Relaxed structures: BaGa on amorphous HfSiO4

The learned potential PET-MAD made the oxide and the electrode by melting and quenching. DFT then relaxed the atoms toward forces of 0.1 eV/Å.

A periodic stack of oxide and electrode (Ba15Ga14Hf19O76Si19), relaxed in r2SCAN:
143
Lattice="10.5 0 0 0 10.5 0 0 0 25.3447" pbc="T T T"
O 9.756 0.63 0.091
O 7.007 2.385 0.586
O 7.747 7.691 0.59
O 2.53 9.622 0.72
Si 10.315 1.998 0.949
O 5.639 9.53 1.037
Hf 9.829 8.801 1.078
O 0.35 7.091 1.252
O 1.303 1.661 1.416
O 6.33 5.224 1.385
O 4.364 7.023 1.508
Si 6.916 8.703 1.569
O 8.057 9.899 1.74
Hf 6.15 1.009 1.821
O 9.175 5.061 1.983
O 4.106 1.114 2.106
O 3.751 4.422 2.103
Si 4.849 5.629 2.079
O 9.253 2.178 2.21
Hf 7.62 3.83 2.215
Hf 2.174 0.061 2.399
Si 10.163 6.242 2.429
O 0.123 10.005 2.556
O 5.833 2.864 2.815
O 9.214 7.52 2.962
O 6.726 8.132 3.093
Hf 3.926 2.778 3.197
Hf 9.053 0.515 3.616
O 7.119 0.89 3.575
O 0.674 5.897 3.626
O 2.84 9.106 3.605
O 5.185 5.846 3.666
Si 8.055 7.973 4.013
O 2.305 1.448 4.053
O 7.515 4.345 4.184
O 8.602 9.309 4.71
Si 4.585 6.133 5.115
Si 3.049 8.726 5.147
O 4.385 2.147 5.174
O 7.91 6.851 5.157
O 9.534 1.387 5.345
O 3.211 5.319 5.367
Si 7.346 5.349 5.42
Hf 1.319 5.925 5.442
O 4.345 7.72 5.437
Si 3.069 1.235 5.501
O 1.756 7.908 5.723
O 0.274 4.124 5.77
O 3.376 10.167 5.889
O 5.83 5.568 6.049
Ba 6.774 1.941 6.276
O 8.207 4.711 6.643
O 2.179 1.832 6.709
Hf 0.224 2.005 6.809
Si 9.815 4.72 6.978
O 10.443 6.215 7.041
Ba 9.669 8.837 7.211
O 10.031 3.526 8.053
Ba 5.515 7.124 8.637
Ga 6.68 0.007 9.2
Ba 3.151 0.926 9.38
Ga 6.276 2.475 9.704
Ga 4.348 4.054 10.055
Ba 9.682 3.429 10.706
Ga 6.617 5.021 11
Ba 8.416 8.105 11.271
Ga 5.429 9.533 11.299
Ga 2.929 2.837 12.103
Ba 3.473 6.347 12.322
Ga 3.646 0.109 12.69
Ba 6.334 2.22 13.009
Ga 7.744 5.474 13.172
Ga 0.959 4.463 13.521
Ba 0.695 0.963 13.925
Ga 9.098 3.637 14.533
Ga 3.39 3.41 14.562
Ba 6.052 8.788 14.668
Ga 3.796 0.873 15.247
Ba 9.996 7.031 15.254
Ga 2.635 5.617 15.656
Ga 0.578 3.918 16.138
Ba 6.373 4.984 16.224
O 7.657 7.574 16.567
Ba 9.071 1.556 17.645
Ba 2.853 8.766 17.841
Ba 3.101 3.036 17.943
Si 7.441 7.98 18.097
O 7.479 9.6 18.42
O 5.96 7.441 18.557
O 8.596 7.295 19.073
O 4.726 10.438 19.098
O 0.179 9.009 19.329
O 6.464 4.557 19.379
O 6.541 1.892 19.458
Hf 5.016 5.996 19.534
O 3.053 6.717 19.564
O 8.744 3.159 19.806
Si 9.886 7.729 19.925
Hf 6.614 10.43 19.992
Si 7.112 3.28 20.085
O 0.41 6.507 20.145
O 2.404 10.188 20.134
Si 3.763 0.522 20.259
O 1.956 4.385 20.349
O 3.414 2.094 20.391
Si 1.93 6 20.493
O 0.595 1.7 20.76
Hf 0.579 10.132 21.017
O 4.92 5.71 21.443
O 6.968 9.014 21.358
O 4.802 0.233 21.538
Hf 9.285 2.271 21.504
O 9.513 8.35 21.451
Hf 2.069 2.924 21.727
O 7.174 3.132 21.74
O 2.256 6.331 22.062
Si 8.108 8.515 22.357
O 1.506 8.952 22.395
O 0.036 3.489 22.712
O 2.748 1.156 22.897
O 0.091 0.473 22.985
O 7.896 7.084 23.05
Si 4.295 0.619 23.057
O 3.134 3.838 23.063
Hf 4.088 5.521 23.175
O 8.432 1.716 23.421
Hf 1.298 7.258 23.635
O 8.336 9.599 23.589
O 5.351 1.596 23.733
Si 9.253 0.396 23.872
Hf 6.79 2.929 23.855
O 4.006 9.798 23.927
O 5.767 4.63 24.027
Si 9.978 4.272 24.077
O 0.069 5.736 24.143
Hf 1.837 10.043 24.127
O 8.324 4.443 24.195
O 5.369 7.171 24.186
Hf 7.043 6.215 24.576
O 2.899 6.509 24.566
O 0.178 8.813 24.658
O 10.32 3.259 25.31
Hf 3.904 8.162 25.262

A periodic stack of oxide and electrode (Ba15Ga14Hf19O76Si19), relaxed in r2SCAN:
143
Lattice="10.5 0 0 0 10.5 0 0 0 25.6665" pbc="T T T"
O 3.926 4.7 0.097
O 2.428 10.004 0.089
O 5.096 0.286 0.279
O 8.756 0.384 0.252
O 1.302 3.962 0.262
O 1.809 6.998 0.336
O 3.366 2.15 0.681
Si 2.801 3.716 0.767
O 7.291 8 0.862
Hf 1.197 8.832 1.023
Hf 5.594 8.858 0.965
O 9.73 2.507 1.428
Hf 8.579 6.695 1.506
Si 9.508 0.924 1.584
O 9.389 4.845 1.827
O 0.389 0.139 1.944
Hf 4.891 1.521 1.895
O 5.901 3.196 2.055
O 2.981 3.964 2.38
O 9.928 8.039 2.371
O 4.679 7.884 2.457
O 6.211 10.413 2.455
O 7.019 5.75 2.613
O 8.589 0.865 2.955
Si 6.56 4.263 3.09
O 2.363 9.021 3.064
Hf 9.738 3.594 3.333
O 3.713 1.043 3.405
O 1.091 2.413 3.549
Si 7.34 0.044 3.622
Si 1.994 3.819 3.63
O 0.843 4.934 3.689
Si 3.696 8.268 3.667
Hf 1.651 0.399 3.815
O 7.793 3.516 3.811
Si 9.623 8.533 3.913
O 8.03 9.069 3.964
O 5.464 4.523 4.318
O 0.095 9.652 4.548
O 3.357 6.943 4.598
O 4.571 9.182 4.677
O 9.521 7.155 4.755
O 6.62 0.68 4.912
O 2.897 3.756 4.952
Ba 6.518 7.117 5.136
Hf 4.501 0.545 5.432
O 9.79 3.93 5.423
Si 4.422 3.953 5.434
O 2.423 0.625 5.58
Hf 10.337 5.741 5.92
O 4.874 2.56 6.088
Si 3.251 6.53 6.186
O 4.295 5.242 6.448
Ba 7.769 2.954 6.638
O 1.736 6.165 6.57
O 4.016 7.599 7.142
O 4.388 10.271 7.278
Ba 10.368 9.449 7.442
Ga 8.597 6.395 7.889
Si 3.351 9.039 7.985
Ba 2.464 1.756 8.147
Ba 5.409 5.869 9.185
Ba 6.414 10.208 9.185
Ba 1.291 6.765 9.473
Ga 9.41 1.548 9.568
Ga 7.331 2.947 10.08
Ga 8.853 5.019 10.198
Ga 8.554 7.645 10.172
Ga 0.394 3.459 10.449
Ga 2.889 3.934 10.435
Ga 3.577 9.243 10.441
Ga 4.96 2.539 10.758
Ga 9.263 9.932 10.989
Ga 3.317 5.804 11.977
Ba 1.891 0.861 12.138
Ga 3.854 8.122 12.626
Ba 6.616 6.065 12.813
Ba 0.106 7.512 12.9
Ba 8.966 2.853 12.992
Ga 1.557 4.124 12.962
Ba 5.867 0.101 13.124
Ga 4.192 3.448 13.085
Ba 3.283 5.929 15.245
Ba 8.22 7.14 17.846
O 0.083 8.309 18.423
O 0.176 0.575 18.522
O 10.032 3.113 18.962
Ba 6.318 0.379 19.064
Si 10.088 9.688 19.144
O 9.92 5.742 19.2
O 8.464 9.655 19.319
Si 0.479 1.887 19.45
O 2.072 2.277 19.36
O 4.8 2.593 19.369
O 7.663 4.382 19.421
Si 9.271 4.351 19.715
Si 3.483 1.96 20.104
O 3.705 0.331 20.218
Hf 0.331 7.282 20.25
Hf 5.909 4.045 20.347
O 4.51 5.392 20.435
O 0.09 9.407 20.682
O 2.413 7.959 20.754
O 0.079 1.485 20.951
O 9.539 4.211 21.322
O 1.258 5.602 21.279
Hf 8.655 8.757 21.489
O 6.897 10.135 21.545
O 3.615 2.569 21.591
Hf 3.204 6.269 21.622
Hf 3.38 9.474 21.648
O 7.249 7.278 21.824
O 6.433 3.816 22.177
Si 0.39 4.521 22.156
O 4.619 7.807 22.191
O 1.358 3.242 22.267
O 10.05 7.551 22.374
Hf 0.614 1.244 22.804
O 2.116 10.352 22.846
Si 6.091 7.449 22.917
Si 3.091 3.151 23.043
O 3.314 4.789 23.117
Si 6.355 10.269 23.052
O 4.727 10.482 23.079
O 9.512 10.443 23.21
O 2.214 7.104 23.406
O 0.038 4.991 23.661
O 5.716 6.135 23.831
O 6.548 8.797 23.787
O 7.17 0.902 23.91
O 4.513 2.693 23.941
O 2.192 2.084 24
Hf 6.005 4.106 24.048
O 9.731 2.176 24.231
Hf 0.27 7.103 24.161
Si 8.747 0.842 24.346
Hf 3.518 0.696 24.674
Hf 3.387 6.461 24.914
O 7.687 3.892 25.011
O 10.431 8.706 25.246
O 4.434 8.005 25.33
O 9.366 6.177 25.434
Hf 9.719 4.052 25.516

A periodic stack of oxide and electrode (Ba15Ga14Hf19O76Si19), relaxed in r2SCAN:
143
Lattice="10.5 0 0 0 10.5 0 0 0 25.8728" pbc="T T T"
Hf 0.941 2.789 0.223
O 5.205 10.051 0.193
O 9.53 2.393 0.267
O 5.645 3.348 0.442
O 3.103 6.118 0.505
Hf 9.829 6.497 0.592
O 0.832 7.83 0.876
Si 1.738 9.146 0.915
O 7.658 10.283 1.195
O 5.346 7.568 1.335
Si 4.747 9.077 1.414
O 8.461 7.471 1.593
O 3.162 8.877 1.725
O 0.918 10.324 1.736
O 7.536 3.18 1.852
O 1.678 2.866 2.058
Si 5.889 3.603 2.123
O 10.344 5.25 2.143
Hf 4.138 6.194 2.07
O 4.157 4.004 2.328
O 6.188 5.245 2.595
Hf 7.695 8.914 2.683
O 5.518 9.635 2.721
Si 3.028 2.885 2.879
O 3.682 1.429 3.005
Si 0.158 10.396 3.16
O 9.505 9.31 3.404
O 9.976 1.346 3.463
Hf 8.082 2.016 3.49
O 5.935 2.62 3.518
Si 10.153 5.465 3.687
O 3.157 6.735 3.751
Si 7.005 5.888 3.914
O 7.236 0.323 4.049
O 6.773 7.474 3.98
Hf 5.158 0.629 4.071
O 8.579 5.53 4.091
O 0.468 6.791 4.223
O 2.752 3.47 4.386
O 1.29 10.219 4.35
O 0.225 4.274 4.702
Si 1.958 6.87 4.835
O 3.982 9.685 4.913
O 6.284 5.212 5.218
O 8.04 2.802 5.267
Si 1.697 4.104 5.411
Si 2.455 9.773 5.375
O 2.137 8.188 5.797
O 2.154 5.609 5.871
O 5.019 1.49 5.976
Hf 5.979 3.299 5.98
Ba 5.046 7.377 6.18
Ba 10.143 1.263 6.296
O 2.299 0.247 6.659
O 1.566 3.122 6.68
Ba 8.786 5.038 7.141
O 4.44 3.735 7.156
Hf 3.289 2.087 7.291
Ga 7.036 7.342 8.733
Ba 1.942 9.157 8.919
Ba 7.225 0.61 9.022
Ga 9.403 7.556 9.48
Ga 0.047 1.3 9.626
Ba 5.435 4.299 9.721
Ba 1.151 4.821 9.829
Ga 2.764 1.841 9.94
Ga 4.871 7.707 10.135
Ga 8.962 3.193 10.419
Ga 7.109 8.527 11.047
Ga 9.84 9.485 11.011
Ba 4.603 0.189 12.143
Ga 7.424 2.202 12.11
Ga 3.156 3.435 12.111
Ba 8.269 5.767 12.519
Ga 8.053 10.164 12.733
Ba 0.473 1.534 12.925
Ga 5.579 3.728 13.174
Ba 3.875 6.473 13.348
Ga 3.386 2.738 14.581
Ba 6.763 1.394 15.288
Ga 4.916 4.193 15.927
Ba 1.877 4.183 17.491
O 1.959 6.534 18.376
Ba 4.943 6.769 18.914
O 0.292 8.693 19.009
Si 0.794 7.157 19.289
O 10.045 6.112 19.414
Ba 6.745 2.714 19.477
O 8.628 10.231 19.628
O 5.916 10.299 19.641
O 7.316 7.868 19.746
O 0.7 0.668 19.837
O 3.389 0.896 19.768
Si 10.209 9.855 20.021
O 1.808 3.136 20.156
O 6.495 5.202 20.247
Si 7.294 9.418 20.212
Si 1.987 1.513 20.396
O 3.846 8.813 20.431
Si 4.449 10.317 20.459
O 8.789 3.827 20.746
Hf 8.326 5.975 20.665
O 1.407 7.142 20.864
O 3.467 5.555 21.134
Hf 1.581 4.963 21.366
O 10.152 9.273 21.505
O 5.402 3.025 21.642
O 7.035 9.552 21.801
O 7.727 1.721 21.881
O 4.631 0.332 21.989
O 2.142 1.271 22.041
O 5.323 6.974 21.985
Hf 3.364 7.596 22.04
Si 8.839 2.869 22.055
O 10.199 5.664 22.121
O 10.312 2.209 22.177
Hf 5.601 4.952 22.219
O 8.442 7.345 22.287
Hf 0.191 7.714 22.636
O 1.952 8.978 22.769
Hf 5.981 1.635 22.927
Si 1.195 2.236 22.982
O 1.781 3.763 22.975
Hf 6.605 8.11 23.1
O 2.018 6.402 23.178
O 4.426 8.702 23.523
O 8.616 3.535 23.554
Hf 8.586 5.633 23.63
Hf 3.17 10.268 23.752
O 4.361 4.679 23.962
O 4.245 1.569 24.241
O 1.244 1.606 24.438
O 9.892 7.103 24.45
O 7.189 9.058 24.718
Si 4.643 3.161 24.812
Hf 2.502 5.185 24.754
O 7.034 1.196 24.866
O 2.253 9.756 25.402
O 3.093 3.362 25.541
O 0.71 4.663 25.502
Hf 7.815 3.139 25.583
O 8.357 5.112 25.62
Si 6.83 10.286 25.681

A periodic stack of oxide and electrode (Ba15Ga14Hf19O76Si19), relaxed in r2SCAN:
143
Lattice="10.5 0 0 0 10.5 0 0 0 26.0509" pbc="T T T"
O 8.659 2.308 0.044
Si 10.145 1.726 0.2
O 9.321 6.896 0.439
O 10.06 0.115 0.547
O 1.297 4.916 0.565
O 6.659 7.433 0.981
O 3.462 2.325 1.148
O 6.297 2.926 1.138
Si 7.869 3.035 1.27
Hf 0.578 6.638 1.298
O 0.341 2.403 1.504
O 8.507 4.477 1.466
O 4.015 8.871 1.544
Si 2.649 9.706 1.455
O 2.803 6.473 1.689
O 1.154 8.869 1.823
Hf 2.101 3.446 1.887
O 8.957 8.929 1.891
Si 10.274 9.825 2.016
Hf 8.083 6.322 2.126
O 6.485 10.427 2.543
O 8.247 2.045 2.605
O 2.727 0.285 2.667
Hf 5.462 8.682 2.881
O 9.905 6.437 2.98
Si 3.2 6.147 3.246
O 10.437 0.293 3.274
Si 7.1 1.108 3.44
O 3.275 4.484 3.37
O 7.092 5.184 3.499
Hf 10.241 2.462 3.601
O 0.735 4.273 3.57
O 7.278 7.817 3.633
O 4.502 6.984 3.683
Si 3.224 0.208 4.22
O 6.114 2.115 4.168
O 1.949 6.583 4.241
O 4.498 9.681 4.321
O 8.056 0.47 4.644
O 9.126 4.024 4.86
Si 7.705 4.838 4.912
Hf 0.164 5.738 4.881
O 9.646 8.521 4.872
O 3.564 1.612 4.972
Hf 2.297 3.346 4.992
Si 8.149 7.938 4.994
O 2.051 9.949 5.052
O 0.536 1.866 5.343
O 8.369 6.341 5.503
Hf 0.103 10.226 5.468
Hf 5.367 2.644 5.974
O 6.716 4.216 6.021
O 7.309 8.863 6.074
Si 7.642 0.006 6.185
O 1.113 4.556 6.168
Ba 3.245 7.964 6.187
O 3.806 3.82 6.26
O 6.454 0.905 6.771
O 9.109 0.15 6.91
Ba 9.835 2.982 7.622
Ba 6.733 5.98 8.226
Ba 3.026 4.266 8.94
Ba 10.155 9.271 9.19
Ga 9.772 5.88 9.457
Ba 6.039 1.464 9.632
Ga 1.21 1.761 10.316
Ga 8.204 3.853 10.38
Ga 0.29 4.154 11.098
Ga 9.213 1.608 11.237
Ga 7.897 7.577 11.19
Ga 6.063 4.977 11.304
Ba 3.932 7.632 11.342
Ga 3.387 1.073 11.68
Ga 0.064 6.857 11.765
Ga 4.317 3.41 12.278
Ga 1.686 2.846 12.795
Ba 6.616 10.342 13.104
Ba 0.56 10.257 13.324
Ga 6.575 6.781 13.371
Ba 8.605 4.014 13.64
Ga 9.015 7.495 13.761
Ga 5.098 4.985 14.231
Ba 1.767 5.799 14.378
Ba 7.75 7.236 16.746
Ba 2.695 4.416 18.696
Ba 3.314 9.038 18.849
O 9.68 7.894 19.026
Si 0.675 7.064 19.414
O 7.738 9.578 19.585
O 6.363 1.356 19.834
Si 9.257 9.136 20.001
O 10.188 10.459 19.977
O 4.259 2.976 20.182
O 1.398 8.256 20.4
O 2.429 0.385 20.479
Ba 9.33 2.491 20.473
O 0.177 5.836 20.464
Si 6.717 10.423 20.519
O 5.338 9.522 20.633
O 1.403 3.253 20.651
Si 5.626 2.442 20.869
O 2.865 5.402 21.099
O 6.801 3.39 21.429
Hf 2.86 2.036 21.513
Hf 1.032 9.935 21.537
O 9.438 8.68 21.567
O 4.087 7.564 21.801
O 7.308 0.261 21.99
Hf 1.042 4.987 22.024
O 6.771 7.861 21.999
Si 5.347 8.547 21.977
O 4.92 1.642 22.125
Si 3.734 6.044 22.278
O 0.284 1.173 22.401
O 5.062 5.267 22.674
O 8.172 5.553 22.716
O 10.168 3.651 22.865
Hf 8.501 7.424 22.914
O 2.097 3.085 23.143
O 0.113 6.647 23.149
Hf 6.699 4.427 23.29
O 4.998 9.496 23.264
Si 0.61 2.431 23.383
O 1.642 8.912 23.364
O 2.627 5.99 23.498
Hf 6.301 0.724 23.721
Si 0.663 7.828 24.111
Hf 3.221 10.094 24.211
O 6.442 2.65 24.264
O 9.733 8.61 24.399
O 7.285 7.715 24.628
O 4.577 0.935 24.873
O 0.484 1.971 24.923
O 7.411 10.359 25.111
O 6.589 5.299 25.181
O 4.645 7.113 25.314
O 3.934 4.305 25.4
Si 6.218 6.818 25.517
O 1.382 7.374 25.492
Hf 3.027 5.968 25.557
Hf 4.857 2.676 25.895
Hf 8.424 8.898 25.939
O 2.371 10.219 26.011

A periodic stack of oxide and electrode (Ba15Ga14Hf19O76Si19), relaxed in r2SCAN:
143
Lattice="10.5 0 0 0 10.5 0 0 0 25.8872" pbc="T T T"
O 10.338 2.772 0.035
O 1.495 9.986 0.032
O 5.46 2.698 0.141
O 4.571 8.29 0.205
O 7.035 4.827 0.323
Si 5.837 4.006 0.969
O 4.423 4.884 1.025
O 9.55 0.079 1.197
O 7.759 7.45 1.487
Hf 0.888 6.699 1.565
O 3.022 6.759 1.617
Si 1.868 10.02 1.607
Hf 10.089 1.959 1.723
Si 4.733 9.002 1.69
O 6.057 9.946 1.741
Hf 7.924 9.421 1.775
O 9.622 5.507 1.878
O 3.417 9.895 1.965
Si 3.328 5.289 2.234
O 1.019 8.763 2.214
O 1.408 0.966 2.271
O 1.904 4.549 2.254
O 8.242 2.171 2.419
O 6.142 3.716 2.53
O 4.91 7.992 2.949
Hf 8.333 6.613 3.313
Si 7.443 3.21 3.356
O 0.188 2.793 3.564
O 8.66 8.907 3.578
O 4.077 5.227 3.7
O 1.399 6.686 3.716
Hf 0.294 4.95 3.786
O 8.385 4.423 3.914
Hf 0.148 8.26 4.063
Hf 1.796 1.701 4.21
O 3.762 1.713 4.225
O 1.578 10.1 4.511
O 6.888 2.412 4.685
Hf 4.931 7.372 4.79
O 9.667 6.545 4.918
O 6.802 6.913 4.869
O 2.006 4.02 5.01
Si 3.433 4.786 5.199
Hf 5.126 1.981 5.543
O 3.642 6.206 5.928
O 4.701 8.979 5.926
O 4.382 3.717 6.034
Si 1.173 10.144 6.107
O 1.013 1.302 6.174
Ba 9.175 2.742 6.15
O 10.43 9.117 6.156
Ba 8.47 7.577 6.976
O 4.397 0.861 7.054
O 2.36 9.647 7.115
Si 4.03 9.748 7.199
Ba 2.788 3.026 8.432
O 4.435 9.173 8.629
Ba 2.317 7.854 9.668
Ba 6.072 0.369 9.9
Ga 9.138 7.815 10.842
Ga 5.019 3.524 10.904
Ba 9.248 4.212 11.026
Ga 3.16 1.777 11.517
Ga 2.426 4.685 11.462
Ba 5.574 6.516 12.194
Ga 7.636 9.196 12.449
Ba 0.559 10.195 12.573
Ga 0.667 6.613 12.729
Ga 6.675 3.228 13.043
Ga 1.542 2.767 13.244
Ga 7.986 1.102 13.306
Ga 8.643 6.892 13.407
Ga 4.139 3.366 13.484
Ga 2.745 7.678 13.673
Ba 4.665 10.425 13.906
Ga 2.433 5.117 14.352
Ba 9.472 3.847 14.84
Ga 6.727 1.997 15.585
Ba 8.57 9.472 15.825
Ba 5.736 5.306 15.944
Ba 2.778 2.447 16.613
Ba 1.975 7.084 17.114
O 10.066 9.291 18.251
O 8.235 7.143 18.629
O 5.94 4.932 18.662
Ba 6.727 2.156 19.011
O 2.19 1.003 19.221
Si 9.424 8.106 19.195
O 3.834 3.005 19.322
Hf 0.297 0.44 19.352
O 9.818 2.129 19.488
Hf 4.123 4.971 19.546
O 0.184 7.168 19.597
O 2.477 6.112 19.799
Hf 7.284 5.828 19.886
O 8.323 4.183 19.992
O 0.414 4.556 20.017
Si 3.296 1.709 20.208
Si 9.752 3.486 20.44
O 8.82 9.043 20.383
O 4.6 0.814 20.52
Si 1.002 6.021 20.46
O 5.442 5.865 21.043
O 6.267 8.892 21.002
O 0.424 10.396 21.187
O 7.97 6.852 21.457
Si 7.749 8.442 21.457
O 7.077 1.632 21.634
O 2.554 2.228 21.553
O 3.641 4.474 21.943
Hf 5.705 0.006 22.037
O 9.786 3.122 21.964
O 0.895 6.309 22.026
Si 5.081 5.115 22.486
O 6.211 3.961 22.592
Si 2.789 3.298 22.757
Si 0.706 10.238 22.765
O 8.028 9.157 22.896
Si 6.974 2.565 22.955
O 2.248 10.399 23.058
O 1.454 3.792 23.427
O 0.234 8.77 23.438
O 5.926 1.52 23.746
O 10.323 0.689 23.789
O 5.732 9.192 23.841
O 4.802 5.827 23.889
O 8.126 2.845 23.998
O 3.78 2.882 23.964
Hf 10.067 3.306 23.989
Hf 0.792 6.794 23.957
O 2.736 7.726 24.065
Hf 3.68 9.608 24.152
Si 7.212 8.694 24.265
O 9.768 5.309 24.428
O 7.431 7.146 24.576
Si 4.743 1.915 24.824
Hf 10.109 9.737 25.242
O 4.018 0.623 25.366
Hf 3.686 6.575 25.413
O 8.001 9.518 25.446
O 1.767 5.92 25.516
O 10.2 7.623 25.736
Hf 8.503 6.106 25.878

A periodic stack of oxide and electrode (Ba15Ga14Hf19O76Si19), relaxed in r2SCAN:
143
Lattice="10.5 0 0 0 10.5 0 0 0 26.3231" pbc="T T T"
O 5.265 3.571 0
Si 3.693 3.943 0.072
O 7.196 5.25 0.121
Si 6.301 6.614 0.098
Si 2.748 9.792 0.244
Si 6.868 3.668 0.268
O 2.929 8.165 0.277
O 7.196 7.881 0.386
O 0.172 5.957 0.802
Si 10.192 10.354 0.812
O 6.692 0.024 0.874
Si 3.482 6.771 0.964
O 1.385 10.352 1.073
O 3.973 10.448 1.054
O 5.087 6.689 1.205
O 9.566 8.984 1.313
O 3.244 3.464 1.556
O 7.488 3.188 1.658
O 9.83 1.085 1.813
Si 5.379 0.043 1.88
Hf 7.737 8.786 2.089
O 0.503 3.248 2.199
O 2.701 6.52 2.346
Hf 0.586 5.215 2.629
O 5.368 1.359 2.764
O 5.637 9.232 2.848
Hf 1.145 1.272 2.903
Hf 8.964 2.879 2.9
O 7.895 7.126 3.121
Si 3.348 3.499 3.152
O 9.405 4.692 3.529
O 8.192 10.142 3.543
O 2.902 2.011 3.681
O 2.235 4.482 3.794
O 4.732 3.812 3.907
O 1.199 10.172 3.979
O 10.388 1.938 4.385
O 7.691 2.162 4.362
Hf 3.142 6.338 4.399
O 0.944 6.518 4.406
O 5.087 6.715 4.551
Hf 4.905 1.675 4.685
Si 7.652 6.857 4.668
Si 7.777 0.574 4.752
O 3.101 8.24 4.917
Hf 5.1 8.822 4.991
O 7.236 5.304 5.066
O 3.808 0.094 5.227
O 6.289 0.233 5.346
O 6.991 8.143 5.395
O 9.083 6.787 5.55
Hf 1.978 9.728 5.698
Si 0.219 6.823 5.817
Hf 5.417 4.844 5.946
O 8.864 0.465 6.004
Si 10.109 1.543 5.965
O 3.488 5.458 6.226
O 4.918 2.882 6.31
Hf 8.751 4.703 6.44
O 0.664 8.259 6.399
O 0.952 0.874 6.604
O 9.746 2.935 6.7
O 0.213 5.556 6.86
Ba 2.124 3.526 7.098
Ba 8.318 8.574 7.683
Ga 6.947 5.247 8.366
Ba 6.136 1.867 8.54
Ba 4.093 7.145 8.837
Ba 1.392 0.149 9.529
Ba 10.125 5.104 9.819
Ga 3.343 3.309 10.246
Ga 8.657 10.481 10.4
Ga 7.373 7.103 10.549
Ga 6.211 9.433 10.487
Ga 5.826 4.568 10.755
Ga 9.99 8.241 10.828
Ga 2.519 5.632 11.187
Ga 1.44 2.631 11.918
Ga 5.073 7.31 12.137
Ba 4.169 0.615 12.296
Ba 8.404 2.641 12.296
Ga 0.07 10.485 12.499
Ga 9.463 6.548 12.733
Ga 7.056 5.724 12.903
Ga 0.717 4.703 13.186
Ba 1.826 7.858 13.482
Ba 4.249 4.377 13.725
Ba 7.626 9.148 13.709
Ba 0.963 1.686 15.228
Ba 9.025 5.197 15.706
Hf 0.31 2.947 19.091
O 9.422 4.414 19.054
O 10.012 1.26 19.693
O 9.117 7.04 19.798
O 2.026 2.344 19.913
Si 8.7 5.407 20.087
O 7.09 5.329 20.197
Ba 1.694 10.069 20.15
Ba 6.658 8.585 20.252
O 4.08 3.784 20.737
O 7.892 0.444 20.957
Si 9.365 1.16 21.198
Si 2.898 2.83 21.228
O 6.232 2.464 21.289
Si 9.821 7.11 21.32
O 0.881 7.469 21.445
Hf 5.809 4.41 21.487
O 9.459 5.517 21.579
O 9.215 2.629 21.848
Si 6.709 1.095 21.911
O 5.622 10.397 22.002
O 10.259 0.149 22.087
O 3.322 1.492 22.105
O 1.911 3.718 22.164
O 8.905 8.143 22.17
O 4.69 5.797 22.545
O 2.084 9.633 22.681
O 6.552 7.621 22.809
O 7.058 4.39 23.072
Hf 2 7.601 23.143
Hf 3.958 10.417 23.212
O 7.448 1.415 23.348
Si 5.19 6.992 23.476
Si 7.985 8.011 23.538
O 4.008 8.15 23.486
Hf 8.481 3.29 23.627
O 0.522 1.935 24.026
Hf 1.386 3.704 24.015
Hf 0.579 10.483 23.954
O 1.514 5.873 24.086
O 7.793 9.415 24.259
O 0.581 8.236 24.393
O 9.966 4.419 24.533
O 8.599 6.875 24.468
O 5.23 0.359 24.691
O 5.542 6.64 24.99
O 2.506 10.327 25.052
Hf 7.061 0.487 25.192
O 2.866 3.223 25.231
Hf 10.35 6.356 25.238
O 7.571 2.661 25.475
O 9.835 0.135 25.598
O 3.24 5.511 26.282
